Relaxed point defects in Sn5Te7 (C2/m)

Each is one defect in a periodic cell, named by the atoms that it adds and removes. Nearby atoms may have rearranged, and its site needn't be the most stable one. Unless it was free, the lattice is the bulk crystal's, which may come from another functional.

One interstitial H atom (HSn15Te21), relaxed in r2SCAN+rVV10 with the lattice free:
37
Lattice="7.0053 6.4933 -0.019 -7.0054 6.4931 0.0198 10.8407 -0.0006 12.8973" pbc="T T T"
Te 2.018 2.176 0.53
Te 2.018 6.492 0.53
Te 1.971 10.827 0.635
Sn 4.013 4.334 2.152
Sn 4.071 8.682 2.337
Sn -2.934 6.478 2.356
Te -0.909 4.334 2.799
Te 6.05 6.491 2.773
Te -0.955 8.669 2.792
Te 2.122 2.227 4.608
Te 2.122 6.44 4.608
Te 2.056 10.827 4.589
H 4.854 4.334 5.04
Sn 7.389 6.572 5.603
Sn 0.383 8.588 5.623
Sn 0.366 4.333 5.717
Te 12.36 6.461 6.394
Te 5.354 8.699 6.413
Te 5.446 4.333 6.612
Sn 10.4 4.333 7.195
Sn 3.374 6.579 7.313
Sn 10.379 8.581 7.294
Te 8.641 2.23 8.311
Te 8.641 6.437 8.312
Te 8.714 10.827 8.339
Te 11.746 4.333 10.077
Te 4.819 6.479 10.091
Te 11.825 8.681 10.072
Sn 13.78 6.471 10.57
Sn 6.775 8.688 10.59
Sn 6.86 4.333 10.777
Te 8.836 10.826 12.275
Te 8.794 2.175 12.377
Te 8.794 6.491 12.377
Sn 10.835 4.333 12.886
Sn 3.835 6.496 12.896
Sn 10.84 8.663 12.876

One interstitial C atom (CSn30Te42), relaxed in r2SCAN+rVV10 with the lattice free:
73
Lattice="0.0001 -12.8974 -0.0005 -14.0021 -0.0001 -0.0579 -17.9476 19.3464 -13.1485" pbc="T T T"
Te -22.675 10.665 -13.049
Te -22.675 15.14 -13.049
Te -22.939 6.454 -12.84
Te -29.982 12.902 -12.583
Te -29.846 8.757 -12.419
Te -29.846 17.048 -12.419
Sn -17.392 6.454 -12.154
Sn -21.025 4.273 -11.136
Sn -21.025 8.635 -11.135
Sn -20.962 12.902 -10.927
Sn -27.576 6.454 -10.617
Sn -27.53 10.792 -10.519
Sn -27.53 15.013 -10.519
Te -25.451 12.902 -10.358
Te -25.55 4.305 -10.349
Te -25.55 8.602 -10.349
Te -19.007 10.708 -10.345
Te -19.007 15.097 -10.345
Te -19.17 6.454 -10.037
Te -15.913 0.005 -8.634
Te -22.699 2.185 -8.51
Te -22.707 6.454 -8.49
Te -22.699 10.722 -8.51
Te -15.819 4.312 -8.447
Te -15.819 8.596 -8.447
Sn -17.6 2.171 -7.486
Sn -17.6 10.736 -7.486
Sn -10.466 0.005 -7.426
Sn -10.499 4.303 -7.383
Sn -10.499 8.604 -7.383
Sn -17.44 6.454 -7.216
Te -12.515 -2.131 -6.872
Te -12.515 2.14 -6.872
Te -12.524 6.454 -6.858
Te -19.502 0.005 -6.402
Te -19.488 4.306 -6.329
Te -19.488 8.601 -6.328
Sn -14.544 0.005 -6.052
Sn -14.406 -4.26 -5.785
Sn -21.543 -2.121 -5.824
Sn -21.543 2.13 -5.824
Sn -14.406 4.27 -5.785
Sn -21.59 6.453 -5.792
Te -16.184 -2.115 -4.801
Te -16.184 2.125 -4.801
Te -9.321 -4.269 -4.703
Te -9.347 0.005 -4.727
Te -9.321 4.278 -4.703
Te -16.048 6.453 -4.577
Sn -4.426 -4.264 -3.215
Sn -4.426 4.274 -3.214
Te -6.434 -6.444 -2.975
Te -13.01 -8.602 -2.908
Te -13.01 -4.286 -2.908
Te -6.409 -2.096 -2.929
Te -6.409 2.106 -2.929
Te -13.323 0.005 -2.603
Sn -4.31 0.005 -2.647
Sn -11.041 -6.444 -2.248
Sn -11.141 -2.092 -2.14
Sn -11.141 2.101 -2.14
C -14.687 0.005 -0.866
Te -1.909 -11.036 -0.774
Te -1.909 -1.852 -0.773
Te -2.158 -6.444 -0.643
Te -9.01 -8.559 -0.39
Te -9.01 -4.328 -0.39
Te -8.974 0.005 -0.411
Sn -6.951 -10.676 -0.059
Sn -6.845 -6.444 -0.083
Sn -6.951 -2.212 -0.059
Sn -0.069 -8.518 -0.036
Sn -0.069 -4.37 -0.036

One interstitial B atom (BSn30Te42), relaxed in r2SCAN+rVV10 with the lattice free:
73
Lattice="0.0001 -12.9219 -0.0003 -14.0811 -0.0001 0.0864 -17.8766 19.3831 -12.8941" pbc="T T T"
Sn -17.867 6.458 -12.855
Te -22.895 6.458 -12.29
Te -22.903 10.76 -12.288
Te -29.9 12.918 -12.307
Te -22.903 15.077 -12.288
Te -29.921 8.602 -12.24
Te -29.921 17.235 -12.24
Sn -20.766 4.3 -10.596
Sn -20.766 8.615 -10.596
Sn -20.775 12.918 -10.571
Sn -27.833 6.457 -10.503
Sn -27.777 10.764 -10.425
Sn -27.777 15.073 -10.425
Te -25.778 4.318 -10.075
Te -18.781 6.457 -10.052
Te -25.778 8.597 -10.075
Te -18.74 10.782 -10.105
Te -25.736 12.918 -10.113
Te -18.74 15.055 -10.105
Te -15.743 -0.003 -8.265
Te -15.816 4.332 -8.252
Te -15.816 8.582 -8.252
Te -22.763 2.165 -8.232
Te -22.794 6.457 -8.215
Te -22.763 10.75 -8.232
Sn -10.389 -0.003 -7.271
Sn -10.435 4.328 -7.27
Sn -10.435 8.587 -7.269
Sn -17.539 2.176 -7.191
Sn -17.54 10.739 -7.19
Sn -17.502 6.457 -7.086
Te -12.77 -1.897 -7.002
Te -12.77 1.89 -7.002
B -14.006 -0.004 -6.833
Te -12.495 6.457 -6.483
Te -19.504 -0.004 -6.38
Te -19.495 4.309 -6.302
Te -19.495 8.605 -6.302
Sn -14.393 -4.286 -5.652
Sn -14.393 4.279 -5.652
Sn -21.476 -2.157 -5.58
Sn -21.476 2.15 -5.58
Sn -21.486 6.457 -5.573
Sn -14.844 -0.004 -4.747
Te -9.133 -4.293 -4.578
Te -9.179 -0.004 -4.597
Te -9.134 4.286 -4.578
Te -16.095 6.457 -4.499
Te -16.371 -2.31 -4.424
Te -16.371 2.302 -4.424
Te -13.099 -8.651 -2.757
Te -6.141 -6.465 -2.757
Te -13.099 -4.278 -2.757
Te -6.136 -2.156 -2.752
Te -6.136 2.149 -2.752
Te -12.929 -0.004 -2.708
Sn -11.106 -6.465 -2.27
Sn -4.115 -8.594 -2.234
Sn -4.115 -4.335 -2.234
Sn -4.123 -0.004 -2.236
Sn -10.949 -2.301 -2.122
Sn -10.949 2.294 -2.122
Te -1.991 -10.771 -0.56
Te -1.991 -2.158 -0.56
Te -9.071 -8.618 -0.481
Te -2.006 -6.465 -0.55
Te -9.071 -4.311 -0.481
Te -9.065 -0.004 -0.476
Sn -7.035 -10.769 0.029
Sn -7.007 -6.465 0.015
Sn -7.036 -2.161 0.03
Sn -14.036 -8.614 0.057
Sn -14.036 -4.316 0.057

One interstitial O atom (OSn30Te42), relaxed in r2SCAN+rVV10 with the lattice free:
73
Lattice="0.0001 -12.9158 -0.0006 -14.0913 -0.0001 0.0227 -17.9556 19.3742 -12.8792" pbc="T T T"
Sn -25.018 12.909 -12.852
Sn -25.018 17.213 -12.852
Sn -17.914 6.435 -12.847
Sn -17.914 10.77 -12.847
Te -29.903 12.887 -12.377
Te -29.903 17.234 -12.377
Te -22.989 6.507 -12.35
Te -29.994 8.603 -12.311
Te -22.989 10.698 -12.349
Te -22.979 15.061 -12.314
O -17.92 15.061 -10.867
Sn -21.128 4.411 -10.776
Sn -21.128 12.795 -10.775
Sn -20.868 8.603 -10.584
Sn -27.959 15.061 -10.564
Sn -27.93 6.457 -10.54
Sn -27.93 10.749 -10.54
Te -18.938 6.364 -10.068
Te -25.903 8.603 -10.085
Te -18.938 10.841 -10.068
Te -25.925 4.3 -10.049
Te -25.925 12.905 -10.048
Te -19.477 2.145 -9.72
Te -15.872 8.603 -8.361
Te -15.883 0.028 -8.331
Te -22.814 2.145 -8.307
Te -15.883 4.262 -8.331
Te -22.832 6.435 -8.302
Te -22.832 10.77 -8.301
Sn -10.476 -0.019 -7.22
Sn -10.476 4.308 -7.22
Sn -17.559 6.436 -7.22
Sn -10.474 8.603 -7.232
Sn -17.559 10.769 -7.22
Sn -17.546 2.145 -7.1
Te -12.438 -2.173 -6.496
Te -12.438 6.463 -6.495
Te -12.405 2.145 -6.425
Te -19.503 8.603 -6.376
Te -19.449 -0.019 -6.178
Te -19.449 4.308 -6.178
Sn -14.44 -0.015 -5.708
Sn -21.5 2.145 -5.656
Sn -14.44 4.304 -5.708
Sn -14.464 8.603 -5.749
Sn -21.502 -2.172 -5.645
Sn -21.502 6.461 -5.644
Te -9.16 -4.313 -4.604
Te -16.148 -2.173 -4.617
Te -9.129 -0.011 -4.593
Te -16.114 2.145 -4.553
Te -9.129 4.3 -4.593
Te -16.148 6.462 -4.616
Te -13.169 -8.601 -2.781
Te -6.134 -6.475 -2.766
Te -13.075 -4.313 -2.842
Te -6.134 -2.152 -2.766
Te -13.169 -0.026 -2.78
Te -6.104 2.145 -2.781
Sn -11.099 -6.496 -2.367
Sn -11.099 -2.131 -2.366
Sn -4.109 -8.611 -2.339
Sn -4.114 -4.313 -2.315
Sn -4.109 -0.016 -2.339
Sn -11.185 2.144 -2.321
Te -1.964 -10.771 -0.545
Te -9.051 -8.632 -0.528
Te -1.887 -6.369 -0.542
Te -9.061 -4.313 -0.541
Te -1.887 -2.258 -0.542
Te -9.051 0.005 -0.527
Sn -7.088 -10.771 -0.018
Sn -13.903 -4.314 -0.009

One interstitial F atom (FSn30Te42), relaxed in r2SCAN+rVV10 with the lattice free:
73
Lattice="0 -12.9309 -0.0004 -12.865 0 0.3384 -16.1057 19.3967 -14.0668" pbc="T T T"
Sn -16.111 6.466 -14.064
Sn -16.123 10.769 -14.052
Sn -16.111 15.073 -14.063
Te -20.548 6.484 -13.813
Te -20.555 10.769 -13.803
Te -20.548 15.054 -13.813
Te -26.982 8.635 -13.426
Te -26.982 12.903 -13.426
Te -26.995 17.234 -13.434
Sn -18.755 4.304 -11.474
Sn -18.753 8.609 -11.478
Sn -18.753 12.929 -11.478
Sn -25.12 6.465 -11.296
Sn -25.12 15.073 -11.295
Te -23.087 4.304 -11.071
Te -16.727 6.458 -11.127
Te -23.029 8.553 -11.09
Te -16.729 10.769 -11.125
Te -23.029 12.985 -11.09
Te -16.727 15.08 -11.127
Sn -24.981 10.769 -10.647
F -11.169 10.769 -9.105
Te -13.91 0.019 -8.676
Te -13.904 4.303 -8.685
Te -13.91 8.588 -8.676
Te -20.385 2.137 -8.647
Te -20.385 6.47 -8.647
Te -20.415 10.769 -8.644
Sn -22.442 -0.064 -8.121
Sn -22.324 4.303 -8.072
Sn -22.442 8.671 -8.121
Sn -15.88 2.165 -8.018
Sn -15.88 6.442 -8.018
Sn -15.855 10.769 -8.022
Sn -13.071 -4.319 -5.862
Sn -13.071 -0.005 -5.862
Sn -19.635 2.139 -5.87
Sn -13.074 4.303 -5.87
Sn -19.635 6.468 -5.87
Te -17.646 -4.307 -5.848
Sn -19.656 -2.162 -5.844
Te -17.646 -0.017 -5.848
Te -10.91 2.149 -5.773
Te -17.64 4.303 -5.829
Te -10.91 6.457 -5.773
Te -10.911 -2.162 -5.719
Te -8.745 -4.33 -5.31
Te -8.745 0.006 -5.31
Te -8.73 4.303 -5.343
Te -14.904 -2.162 -5.086
Te -14.902 2.15 -5.081
Te -14.902 6.457 -5.081
Sn -4.091 -8.628 -2.975
Sn -4.103 -4.312 -2.976
Sn -4.103 -0.012 -2.976
Te -6.112 -6.472 -2.931
Te -6.13 -2.162 -2.907
Te -6.112 2.148 -2.931
Te -12.458 -8.628 -2.596
Te -12.461 -4.325 -2.599
Sn -10.459 -2.162 -2.564
Te -12.461 0.001 -2.599
Sn -10.436 -6.484 -2.503
Sn -10.436 2.16 -2.503
Te -2.048 -10.783 -0.356
Te -2.048 -6.473 -0.356
Te -2.04 -2.162 -0.348
Te -8.53 -8.628 -0.161
Te -8.48 -4.311 -0.176
Te -8.48 -0.013 -0.176
Sn -6.478 -10.746 -0.01
Sn -6.478 -6.51 -0.01
Sn -6.417 -2.162 0.032
